Relaxed structures from a DFT study of SiH3F adsorbed on Mo(321)

They can include metastable forms and reference structures, such as a clean host or a free molecule. Learned potentials proposed many of the starting structures, and made any amorphous part.

A slab (FH3Mo66Si), relaxed in rev-vdW-DF2 with the first 30 atoms held:
71
Lattice="9.9571 0 0 -1.9914 11.1768 0 0 0 25" pbc="T T F"
Mo 0 0 6
Mo 7.966 1.863 6
Mo 5.974 3.726 6
Mo 3.983 5.588 6
Mo 1.991 7.451 6
Mo 0 9.314 6
Mo 2.987 0.532 6.841
Mo 0.996 2.395 6.841
Mo 8.961 4.258 6.841
Mo 6.97 6.121 6.841
Mo 4.978 7.983 6.841
Mo 2.987 9.846 6.841
Mo 5.974 1.065 7.683
Mo 3.983 2.927 7.683
Mo 1.991 4.79 7.683
Mo 0 6.653 7.683
Mo 7.966 8.516 7.683
Mo 5.974 10.379 7.683
Mo 8.961 1.597 8.525
Mo 6.97 3.46 8.525
Mo 4.978 5.322 8.525
Mo 2.987 7.185 8.525
Mo 0.996 9.048 8.525
Mo -0.996 10.911 8.525
Mo 3.983 0.266 9.366
Mo 1.991 2.129 9.366
Mo 0 3.992 9.366
Mo 7.966 5.854 9.366
Mo 5.974 7.717 9.366
Mo 3.983 9.58 9.366
Mo 6.994 0.796 10.215
Mo 5.003 2.657 10.22
Mo 3.005 4.514 10.225
Mo 1.015 6.379 10.213
Mo -0.973 8.243 10.215
Mo 6.993 10.107 10.207
Mo 5.998 5.025 11.031
Mo 0.04 1.312 11.07
Mo 8.007 3.179 11.083
Mo 4.027 6.892 11.079
Mo 2.037 8.753 11.073
Mo 0.039 10.617 11.065
Mo 3.019 1.832 11.904
Mo 1.03 3.715 11.92
Mo -0.962 5.597 11.892
Mo 6.991 7.427 11.895
Mo 5.022 9.302 11.903
Mo 3.028 11.153 11.898
Mo 7.995 0.53 12.769
Mo 5.986 2.368 12.763
Mo 4.003 4.233 12.758
Mo 2.058 6.106 12.771
Mo 0.047 7.945 12.782
Mo 7.999 9.817 12.762
Mo 0.962 1.081 13.482
Mo 8.947 2.925 13.507
Mo 6.949 4.781 13.516
Mo 4.983 6.705 13.47
Mo 2.966 8.55 13.494
Mo 0.96 10.383 13.482
Mo 3.95 1.559 14.217
Mo 1.99 3.43 14.243
Mo 3.975 10.873 14.22
Mo 0.033 5.276 14.267
Mo 7.922 7.327 14.293
Mo 5.961 9.081 14.256
H 6.271 4.806 15.196
Si 7.926 5.149 15.752
H -0.371 5.136 16.077
H 7.59 6.749 16.074
F 7.589 4.552 17.213

A slab (FH3Mo66Si), relaxed in rev-vdW-DF2 with the first 30 atoms held:
71
Lattice="9.9571 0 0 -1.9914 11.1768 0 0 0 25" pbc="T T F"
Mo 0 0 6
Mo 7.966 1.863 6
Mo 5.974 3.726 6
Mo 3.983 5.588 6
Mo 1.991 7.451 6
Mo 0 9.314 6
Mo 2.987 0.532 6.841
Mo 0.996 2.395 6.841
Mo 8.961 4.258 6.841
Mo 6.97 6.121 6.841
Mo 4.978 7.983 6.841
Mo 2.987 9.846 6.841
Mo 5.974 1.065 7.683
Mo 3.983 2.927 7.683
Mo 1.991 4.79 7.683
Mo 0 6.653 7.683
Mo 7.966 8.516 7.683
Mo 5.974 10.379 7.683
Mo 8.961 1.597 8.525
Mo 6.97 3.46 8.525
Mo 4.978 5.322 8.525
Mo 2.987 7.185 8.525
Mo 0.996 9.048 8.525
Mo -0.996 10.911 8.525
Mo 3.983 0.266 9.366
Mo 1.991 2.129 9.366
Mo 0 3.992 9.366
Mo 7.966 5.854 9.366
Mo 5.974 7.717 9.366
Mo 3.983 9.58 9.366
Mo 6.994 0.79 10.217
Mo 5.003 2.657 10.223
Mo 3.012 4.519 10.225
Mo 1.011 6.382 10.22
Mo -0.974 8.24 10.216
Mo 6.992 10.099 10.214
Mo 4.004 6.899 11.038
Mo 0.042 1.301 11.065
Mo 8.007 3.171 11.069
Mo 6.003 5.042 11.061
Mo 2.029 8.76 11.069
Mo 0.04 10.618 11.068
Mo 3.028 1.838 11.906
Mo 1.038 3.697 11.906
Mo -0.95 5.58 11.914
Mo 7.015 7.417 11.918
Mo 5.011 9.293 11.907
Mo 3.026 11.154 11.903
Mo 8.012 0.509 12.773
Mo 6.006 2.366 12.771
Mo 4.01 4.248 12.779
Mo 2.012 6.105 12.755
Mo 0.04 7.982 12.779
Mo 8.006 9.813 12.771
Mo 0.968 1.073 13.492
Mo 8.966 2.915 13.486
Mo 7.01 4.731 13.521
Mo 4.959 6.676 13.537
Mo 2.952 8.55 13.52
Mo 0.97 10.405 13.494
Mo 3.958 1.567 14.23
Mo 1.994 3.42 14.22
Mo 0.009 5.313 14.213
Mo 5.924 9.082 14.229
Mo 3.947 10.921 14.234
Mo 7.966 7.193 14.269
H 4.282 7.828 14.868
H 6.79 4.302 15.347
Si 5.824 5.608 15.623
F 7.006 6.614 16.385
H 5.127 5.069 16.832
